Relaxed surfaces of Ag2CdSnSTe3 (P1)

Miller indices refer to the conventional cell with roughly a = 6.3 Å, b = 6.3 Å, c = 7.7 Å, alpha = 114.5°, beta = 114.5°, gamma = 90.0°. A slab's termination, or an adsorbate's site, needn't be the most stable one. Unless it was free, the lattice is the bulk crystal's, which may come from another functional.

A (100) slab (6 Ag, 3 Cd, 3 S, 3 Sn and 9 Te atoms), relaxed in r2SCAN with the first 11 atoms held:
24
Lattice="6.3266 0 0 -3.0267 6.972 0 0 0 30.6191" pbc="T T F"
Te 1.618 6.267 12.042
Ag 3.37 4.196 12.889
Te 1.667 2.027 13.47
Ag -0.077 6.653 14.245
S -1.469 4.669 14.94
Sn -0.039 2.746 15.532
Te 4.684 0.6 16.256
Cd 3.361 5.421 16.891
Te 1.55 3.39 17.73
Ag 3.302 1.319 18.577
Te -1.428 6.122 19.158
Te 1.241 4.956 7.402
Ag 3.263 6.405 8.237
Ag 2.649 3.101 8.826
S 1.718 0.69 9.283
Sn 0.074 5.651 9.82
Te 4.749 3.507 10.534
Cd 0.122 1.339 11.247
Ag 0.109 3.986 20.149
S 4.952 1.91 20.409
Sn 3.222 6.917 21.253
Cd 2.983 2.431 21.857
Te 1.663 4.85 22.224
Te 1.469 0.685 23.347

A (100) slab (12 Ag, 6 Cd, 6 S, 6 Sn and 18 Te atoms), relaxed in r2SCAN with the first 24 atoms held:
48
Lattice="7.6007 0 0 -2.5619 11.6067 0 0 0 31.4662" pbc="T T F"
Te 0.023 1.823 12.042
Te 2.542 7.627 12.042
Ag 5.026 1.041 12.889
Ag -0.055 6.844 12.889
Te 3.715 3.467 13.47
Te -1.366 9.27 13.47
Ag 1.053 3.225 14.245
Ag 3.572 9.028 14.245
S -0.213 5.292 14.94
S 2.306 11.095 14.94
Sn 5.054 4.745 15.532
Sn -0.027 10.549 15.532
Te 1.204 1.268 16.256
Te 3.724 7.071 16.256
Cd 6.154 0.562 16.891
Cd 1.072 6.365 16.891
Te 5.011 3.032 17.73
Te -0.07 8.835 17.73
Ag 2.414 2.249 18.577
Ag 4.933 8.052 18.577
Te 1.103 4.675 19.158
Te 3.622 10.479 19.158
Ag 6.041 4.433 19.934
Ag 0.96 10.236 19.934
Te 6.486 2.652 7.541
Te 1.493 8.334 7.465
Ag 7.077 0.222 8.311
Ag -0.786 8.016 8.852
Ag 4.162 2.264 8.959
S 2.439 4.064 9.239
S 4.959 9.719 9.357
Sn 2.527 9.232 9.745
Sn 0.139 3.555 9.822
Te 3.867 0.029 10.571
Te -1.245 5.871 10.569
Cd 3.667 5.179 11.129
Cd -1.359 11.002 11.175
S 4.606 6.437 20.53
S 2.303 0.702 20.566
Sn -0.093 0.435 21.117
Sn 2.295 5.914 21.299
Cd 5.696 8.264 21.734
Cd 3.546 2.355 21.953
Ag 2.701 9.923 22.109
Te 6.28 2.667 22.154
Te 0.819 8.055 22.323
Te 5.031 10.388 23.371
Te 2.445 4.329 23.496

A (010) slab (6 Ag, 3 Cd, 3 S, 3 Sn and 9 Te atoms), relaxed in r2SCAN with the first 12 atoms held:
24
Lattice="6.3755 0 0 3.1144 6.9333 0 0 0 30.9525" pbc="T T F"
Te 4.712 0.62 11.457
Ag 6.383 2.716 12.399
Te 4.621 4.834 12.877
Cd 3.027 0.125 13.699
S 1.609 2.171 14.344
Sn 2.99 4.109 15.001
Te 7.831 6.266 15.823
Ag 6.454 1.471 16.222
Te 4.644 3.412 17.134
Ag 6.316 5.509 18.076
Te 1.439 0.693 18.553
Cd 2.959 2.917 19.376
Te 4.543 2.052 7.126
Cd 5.76 4.041 8.568
S 4.771 6.348 8.605
Sn 3.074 1.273 9.261
Te 1.58 3.462 10.206
Ag 3.281 5.657 10.465
S 7.898 4.979 20.01
Sn 9.277 6.921 20.663
Te 4.803 2.293 21.51
Ag 5.989 4.961 21.52
Ag 2.876 0.799 22.504
Te 4.043 6.049 23.051

A (01-1) slab (6 Ag, 3 Cd, 3 S, 3 Sn and 9 Te atoms), relaxed in r2SCAN with the first 11 atoms held:
24
Lattice="6.3755 0 0 3.182 7.0266 0 0 0 30.4878" pbc="T T F"
Cd 6.209 1.308 11.474
Te 4.705 6.152 12.085
Ag 3.19 3.886 12.801
S 4.791 1.994 13.507
Ag 3.261 0.064 14.048
Te 7.803 4.748 14.794
Sn 6.172 2.604 15.46
Te 1.451 0.471 16.154
Cd 2.948 5.394 17.075
Te 4.638 3.211 17.687
Ag 3.122 0.945 18.403
S 5.209 4.917 7.757
Ag 3.356 6.345 8.211
Ag 3.572 3.449 8.842
Te 4.595 0.796 9.143
Sn 6.254 5.583 9.857
Te 7.89 3.432 10.564
S 7.915 6.08 19.073
Ag 6.237 4.311 19.732
Te 1.219 1.836 20.226
Sn 9.278 6.652 21.089
Cd 3.364 2.258 21.908
Te 4.662 4.709 21.941
Te 4.586 0.213 23.251

A (10-1) slab (6 Ag, 3 Cd, 3 S, 3 Sn and 9 Te atoms), relaxed in r2SCAN with the first 11 atoms held:
24
Lattice="6.3266 0 0 -3.0948 7.0091 0 0 0 30.5616" pbc="T T F"
Ag 0.07 3.107 12.044
S 1.557 5.048 12.859
Cd 3.156 0.062 13.388
Te 4.694 2.312 14.144
Sn 2.988 4.406 14.765
Te -1.75 6.566 15.527
Ag -0.35 1.571 16.501
Te 1.384 3.739 16.93
Ag 0.002 6.044 17.703
S 4.584 0.975 18.517
Cd 3.088 2.998 19.047
S 1.579 2.235 7.392
Te 1.622 6.568 8.228
Cd 0.401 4.097 8.473
Sn 2.999 1.503 9.134
Te 4.499 3.697 10.077
Ag 2.718 5.812 10.637
Te 1.421 0.765 11.33
Te -1.75 5.324 19.764
Sn 5.976 0.408 20.464
Te 1.173 2.653 21.161
Ag 0.112 5.267 21.684
Ag 2.961 1.132 22.339
Te 1.956 6.7 23.014
